Relaxed structures from a DFT study of HBr adsorbed on fluorinated monoclinic HfO2(-111), with 18.3 F per nm²

They can include metastable forms and reference structures, such as a clean host or a free molecule. Learned potentials proposed many of the starting structures, and made any amorphous part.

A slab (BrF48HHf36O48), relaxed in r2SCAN+rVV10 with the first 48 atoms held:
134
Lattice="11.8704 0 0 -4.9449 11.0328 0 0 0 28" pbc="T T F"
F 9.338 1.95 5.002
F 3.736 5.632 5
F -1.868 9.308 5
F 6.496 1.331 5.55
F 0.893 5.012 5.549
F 7.156 8.689 5.55
F 2.478 2.905 5.79
F 8.741 6.584 5.793
F 3.136 10.257 5.793
F -0.059 2.375 5.91
F 6.208 6.051 5.912
F 0.603 9.726 5.913
F 7.902 3.656 6.112
F 2.297 7.333 6.113
F -3.308 11.009 6.113
F 10.588 0.273 6.436
F 4.982 3.952 6.436
F -0.624 7.63 6.437
O 4.238 0.622 6.831
Hf 9.644 2.478 6.787
O -1.368 4.301 6.831
Hf 4.039 6.155 6.787
O 4.898 7.978 6.832
Hf -1.566 9.832 6.787
Hf 6.326 0.195 7.047
Hf 0.721 3.875 7.045
Hf 6.986 7.552 7.046
Hf 3.796 2.488 7.232
Hf -1.809 6.166 7.234
Hf 4.457 9.844 7.234
F 8.348 0.873 7.5
F 2.743 4.551 7.499
F -2.862 8.229 7.502
Hf 0.484 0.349 7.714
Hf 6.749 4.027 7.713
Hf 1.143 7.705 7.713
F 1.806 2.053 7.871
O 5.873 2.157 7.941
F 8.072 5.729 7.873
O 0.267 5.835 7.941
F 2.467 9.407 7.875
O 6.533 9.512 7.942
O -0.677 2.062 8.205
O 5.588 5.74 8.205
O -0.017 9.419 8.206
O 8.494 3.226 8.455
O 2.889 6.904 8.455
O -2.716 10.583 8.455
O 3.812 2.909 9.178
O -1.796 6.589 9.175
O 4.475 10.27 9.168
O 6.601 0.201 9.479
O 1.002 3.889 9.495
O 7.263 7.559 9.488
O 0.211 0.252 9.818
O 6.473 3.928 9.818
O 0.875 7.603 9.816
Hf 5.507 1.971 10.099
Hf -0.121 5.661 10.11
Hf 6.171 9.326 10.089
O 4.215 0.419 10.275
Hf -0.287 2.321 10.306
O -1.4 4.099 10.263
Hf 5.975 5.991 10.298
O 4.865 7.777 10.26
Hf 0.364 9.664 10.29
O 9.641 1.684 10.549
Hf 8.53 3.469 10.516
O 4.02 5.359 10.537
Hf 2.932 7.151 10.496
O -1.585 9.044 10.513
Hf -2.683 10.826 10.513
Hf 8.35 0.128 10.709
Hf 2.749 3.788 10.721
Hf -2.85 7.486 10.734
O 1.76 1.851 10.991
O 8.027 5.527 10.982
O 2.422 9.202 10.985
O 7.252 1.898 11.329
O -3.968 9.261 11.344
O 1.636 5.58 11.361
O 5.087 10.204 11.631
O 4.435 2.848 11.667
O -1.155 6.563 11.658
O 6.001 6.266 12.34
O 0.376 9.852 12.346
O -0.226 2.635 12.356
O 2.638 0.044 12.587
O 8.896 3.718 12.612
O 3.262 7.369 12.607
O 3.026 10.961 12.842
F 0.138 0.084 12.917
O 2.39 3.601 12.882
F 6.431 3.744 12.915
O -3.258 7.302 12.864
Hf 1.487 1.75 13.096
Hf 7.739 5.442 13.068
Hf 2.129 9.111 13.078
F 0.814 7.367 13.159
F 5.53 1.175 13.296
F 6.137 8.579 13.316
F -0.124 5.005 13.427
Hf 4.487 3.264 13.62
Hf 2.018 5.587 13.589
Hf 5.083 10.636 13.567
Hf 7.567 1.897 13.739
Hf -1.23 6.986 13.667
Hf -3.709 9.289 13.741
O 9.662 1.49 13.889
O 4.054 5.151 13.869
O -1.653 8.889 13.944
Hf -0.757 10.672 14.031
Hf -1.396 3.339 14.057
Hf 4.86 6.996 14.062
F 3.289 1.77 14.334
F -2.427 5.473 14.382
F 3.9 9.15 14.362
F 0.359 2.166 14.703
F 6.581 5.789 14.686
F 1.014 9.553 14.689
F 8.388 3.329 14.937
F 2.764 6.996 14.913
F -2.972 10.821 14.869
F 5.939 2.776 14.961
F 6.409 10.234 15.006
F 7.492 0.713 15.225
F 1.599 4.656 15.198
F 8.005 8.135 15.235
F -0.292 6.805 15.325
F 4.45 0.118 15.839
F 5.196 7.509 15.842
F -1.097 3.813 15.857
Br 3.969 3.661 16.895
H 2.686 4.282 16.892

A slab (BrF48HHf36O48), relaxed in r2SCAN+rVV10 with the first 48 atoms held:
134
Lattice="11.8704 0 0 -4.9449 11.0328 0 0 0 28" pbc="T T F"
F 9.338 1.95 5.002
F 3.736 5.632 5
F -1.868 9.308 5
F 6.496 1.331 5.55
F 0.893 5.012 5.549
F 7.156 8.689 5.55
F 2.478 2.905 5.79
F 8.741 6.584 5.793
F 3.136 10.257 5.793
F -0.059 2.375 5.91
F 6.208 6.051 5.912
F 0.603 9.726 5.913
F 7.902 3.656 6.112
F 2.297 7.333 6.113
F -3.308 11.009 6.113
F 10.588 0.273 6.436
F 4.982 3.952 6.436
F -0.624 7.63 6.437
O 4.238 0.622 6.831
Hf 9.644 2.478 6.787
O -1.368 4.301 6.831
Hf 4.039 6.155 6.787
O 4.898 7.978 6.832
Hf -1.566 9.832 6.787
Hf 6.326 0.195 7.047
Hf 0.721 3.875 7.045
Hf 6.986 7.552 7.046
Hf 3.796 2.488 7.232
Hf -1.809 6.166 7.234
Hf 4.457 9.844 7.234
F 8.348 0.873 7.5
F 2.743 4.551 7.499
F -2.862 8.229 7.502
Hf 0.484 0.349 7.714
Hf 6.749 4.027 7.713
Hf 1.143 7.705 7.713
F 1.806 2.053 7.871
O 5.873 2.157 7.941
F 8.072 5.729 7.873
O 0.267 5.835 7.941
F 2.467 9.407 7.875
O 6.533 9.512 7.942
O -0.677 2.062 8.205
O 5.588 5.74 8.205
O -0.017 9.419 8.206
O 8.494 3.226 8.455
O 2.889 6.904 8.455
O -2.716 10.583 8.455
O 3.812 2.912 9.18
O -1.793 6.589 9.17
O 4.472 10.272 9.169
O 6.598 0.207 9.482
O 1.003 3.882 9.49
O 7.26 7.554 9.473
O 0.212 0.253 9.816
O 6.475 3.928 9.817
O 0.872 7.603 9.816
Hf 5.5 1.976 10.102
Hf -0.103 5.65 10.092
Hf 6.164 9.326 10.086
O 4.21 0.42 10.28
Hf -0.289 2.314 10.299
O -1.395 4.098 10.265
Hf 5.973 5.989 10.296
O 4.868 7.775 10.258
Hf 0.367 9.668 10.296
O 9.635 1.686 10.539
Hf 8.531 3.471 10.513
O 4.026 5.361 10.538
Hf 2.927 7.15 10.508
O -1.58 9.038 10.527
Hf -2.683 10.82 10.512
Hf 8.347 0.131 10.712
Hf 2.747 3.803 10.734
Hf -2.867 7.486 10.712
O 1.768 1.846 10.991
O 8.027 5.53 10.984
O 2.418 9.208 10.982
O 7.249 1.905 11.335
O 1.643 5.577 11.349
O -3.972 9.255 11.323
O -1.174 6.545 11.633
O 5.091 10.211 11.633
O 4.431 2.862 11.673
O -0.249 2.573 12.348
O 6.009 6.257 12.346
O 0.392 9.899 12.35
O 2.625 0.007 12.605
O 8.907 3.726 12.611
O 3.307 7.409 12.599
O 3.033 10.97 12.845
F 0.16 0.057 12.931
O 2.369 3.611 12.881
F 6.429 3.753 12.921
O -3.238 7.308 12.851
F 0.829 7.408 12.938
Hf 1.49 1.75 13.08
Hf 7.755 5.447 13.079
Hf 2.149 9.117 13.082
F 5.523 1.197 13.305
F -0.122 4.919 13.316
F 6.158 8.581 13.32
Hf 4.465 3.285 13.625
Hf -1.17 6.97 13.579
Hf 5.103 10.635 13.571
Hf 7.549 1.904 13.74
Hf 1.924 5.594 13.705
Hf -3.682 9.271 13.752
O 9.641 1.478 13.927
O 4.005 5.165 13.917
Hf -1.399 3.312 14.043
Hf 4.855 6.989 14.032
O -1.601 8.839 13.976
Hf -0.745 10.66 14.031
F 3.283 1.758 14.31
F -2.367 5.511 14.378
F 3.911 9.174 14.377
F 0.352 2.132 14.691
F 6.593 5.787 14.686
F 1.003 9.491 14.69
F 8.377 3.36 14.923
F 2.71 7.057 14.895
F -2.895 10.748 14.919
F 5.916 2.813 14.969
F 0.125 6.6 15.03
F 6.433 10.233 15.014
F 7.438 0.731 15.231
F 1.666 4.505 15.229
F 8.017 8.117 15.243
F 4.535 0.172 15.815
F -1.074 3.837 15.826
F 5.166 7.489 15.824
Br 3.718 3.523 16.921
H 4.84 2.725 17.285

A slab (BrF48HHf36O48), relaxed in r2SCAN+rVV10 with the first 48 atoms held:
134
Lattice="11.8704 0 0 -4.9449 11.0328 0 0 0 28" pbc="T T F"
F 9.338 1.95 5.002
F 3.736 5.632 5
F -1.868 9.308 5
F 6.496 1.331 5.55
F 0.893 5.012 5.549
F 7.156 8.689 5.55
F 2.478 2.905 5.79
F 8.741 6.584 5.793
F 3.136 10.257 5.793
F -0.059 2.375 5.91
F 6.208 6.051 5.912
F 0.603 9.726 5.913
F 7.902 3.656 6.112
F 2.297 7.333 6.113
F -3.308 11.009 6.113
F 10.588 0.273 6.436
F 4.982 3.952 6.436
F -0.624 7.63 6.437
O 4.238 0.622 6.831
Hf 9.644 2.478 6.787
O -1.368 4.301 6.831
Hf 4.039 6.155 6.787
O 4.898 7.978 6.832
Hf -1.566 9.832 6.787
Hf 6.326 0.195 7.047
Hf 0.721 3.875 7.045
Hf 6.986 7.552 7.046
Hf 3.796 2.488 7.232
Hf -1.809 6.166 7.234
Hf 4.457 9.844 7.234
F 8.348 0.873 7.5
F 2.743 4.551 7.499
F -2.862 8.229 7.502
Hf 0.484 0.349 7.714
Hf 6.749 4.027 7.713
Hf 1.143 7.705 7.713
F 1.806 2.053 7.871
O 5.873 2.157 7.941
F 8.072 5.729 7.873
O 0.267 5.835 7.941
F 2.467 9.407 7.875
O 6.533 9.512 7.942
O -0.677 2.062 8.205
O 5.588 5.74 8.205
O -0.017 9.419 8.206
O 8.494 3.226 8.455
O 2.889 6.904 8.455
O -2.716 10.583 8.455
O 3.811 2.911 9.17
O -1.794 6.593 9.171
O 4.472 10.268 9.176
O 6.604 0.202 9.484
O 0.996 3.88 9.476
O 7.26 7.56 9.479
O 0.211 0.251 9.816
O 6.476 3.926 9.815
O 0.871 7.606 9.815
Hf 5.504 1.972 10.089
Hf -0.102 5.65 10.087
Hf 6.163 9.328 10.093
O 4.212 0.419 10.27
Hf -0.293 2.312 10.293
O -1.395 4.097 10.259
Hf 5.972 5.988 10.296
O 4.871 7.775 10.275
Hf 0.369 9.666 10.299
O 9.631 1.684 10.535
Hf 8.53 3.471 10.51
O 4.024 5.361 10.53
Hf 2.923 7.147 10.513
O -1.579 9.039 10.536
Hf -2.68 10.825 10.514
Hf 8.345 0.129 10.723
Hf 2.737 3.809 10.713
Hf -2.868 7.486 10.715
O 1.759 1.853 10.987
O 8.021 5.531 10.982
O 2.422 9.202 10.991
O 7.247 1.902 11.339
O 1.636 5.579 11.331
O -3.965 9.258 11.335
O 4.432 2.868 11.636
O -1.175 6.538 11.638
O 5.092 10.219 11.651
O -0.26 2.565 12.348
O 5.994 6.212 12.353
O 0.398 9.903 12.354
O 2.654 0.056 12.605
O 8.931 3.748 12.594
O 3.306 7.392 12.609
F 0.169 0.061 12.933
O 2.368 3.624 12.855
F 6.442 3.718 12.944
O -3.24 7.292 12.854
F 0.828 7.399 12.942
O 3.023 10.964 12.861
Hf 1.492 1.76 13.084
Hf 7.753 5.435 13.083
Hf 2.149 9.105 13.092
F 5.483 1.215 13.305
F -0.109 4.895 13.319
F 6.156 8.55 13.297
Hf 4.444 3.284 13.574
Hf -1.165 6.959 13.575
Hf 5.111 10.638 13.588
Hf 7.509 1.883 13.761
Hf 1.917 5.579 13.761
Hf -3.695 9.247 13.769
O 9.603 1.482 13.915
Hf -1.417 3.303 14.011
O 4.001 5.149 13.98
Hf 4.854 6.974 14.036
O -1.602 8.827 13.959
Hf -0.753 10.652 14.037
F 3.245 1.834 14.381
F -2.352 5.497 14.384
F 3.919 9.175 14.378
F 0.33 2.122 14.686
F 6.603 5.797 14.692
F 0.991 9.466 14.694
F 8.316 3.371 14.897
F 2.706 7.066 14.911
F -2.881 10.734 14.908
F 5.768 2.857 15.014
F 0.159 6.543 15.018
F 6.489 10.166 14.982
F 7.323 0.73 15.238
F 8.042 8.078 15.249
F 1.738 4.432 15.253
F 4.516 0.155 15.815
F -1.121 3.787 15.831
F 5.175 7.505 15.819
H 10.385 2.186 17.11
Br 9.968 0.851 17.393
